LaIrNbO6 (P-31c)

This crystal was modelled from LaIrSbO6 (P312; itself a constructed crystal) by rearranging the Sb and Ir atoms into a pattern of space group P-31c, then replacing Sb by Nb.

How was it computed?
We optimised the atoms and lattice with plane-wave r2SCAN in VASP, keeping the symmetry. We then ran the hybrid HSE06 (VASP) on the result.

Computing times, on virtual CPUs of a shared Intel Xeon server
Method | k-points | One run
r2SCAN (VASP) | 7×7×3 | 9.1 min on 16 CPUs
MS-B86bl (VASP) | 7×7×3 | 36 min on 6 CPUs
HSE06 (VASP) | 4×4×2 | 72 min on 16 CPUs
One run is the wall time to compute the 18-atom cell from scratch, at fixed geometry with those k-points, plus any analysis of its bands, orbitals and charges, which differs between methods.

A machine-learned potential finds that this structure, once disturbed, distorts and gains at least 13 meV per atom. Spin-orbit coupling is left out of the properties listed below, though the crystal holds Ir. Bulk LaIrNbO6 was computed with parallel spins. At its relaxed geometry under PBEsol, one antiparallel start ends about 20 meV per magnetic atom higher, and no other order was tried.

Where are the atoms?
The crystal is trigonal (P-31c). Its primitive cell in extended XYZ format, in Å:
18
Lattice="-2.6273 4.5506 0 -2.6273 -4.5506 0 0 0 10.4693" pbc="T T T"
O -3.583 2.893 1.51
O -0.983 -1.642 6.745
O -3.354 0.023 1.51
O -3.354 -0.009 6.745
O -0.983 1.656 1.51
O -3.583 -2.878 6.745
O -1.697 2.893 3.725
O -4.297 -1.642 8.959
O -1.926 0.023 3.725
O -1.926 -0.009 8.959
O -4.297 1.656 3.725
O -1.697 -2.878 8.959
Nb -2.64 1.524 2.617
Nb -2.64 -1.51 7.852
Ir -2.64 1.524 7.852
Ir -2.64 -1.51 2.617
La -0.013 0.007 0
La -0.013 0.007 5.235

What does the calculation predict?
Property | Method and value
Band gap (eV) | r2SCAN gives 0.00, HSE06 gives 1.42
Formation energy (eV/atom) | r2SCAN gives −2.469
Spin moment per atom (μB) | r2SCAN gives 0.11, HSE06 gives 0.11
Volume per atom (Å³) | r2SCAN gives 13.91

It has no band gap in r2SCAN.

What is known of its stability?
At 0 K, the machine-learned potential SevenNet-l3i5 finds it unstable, with imaginary vibration at the zone centre (down to 32i cm⁻¹).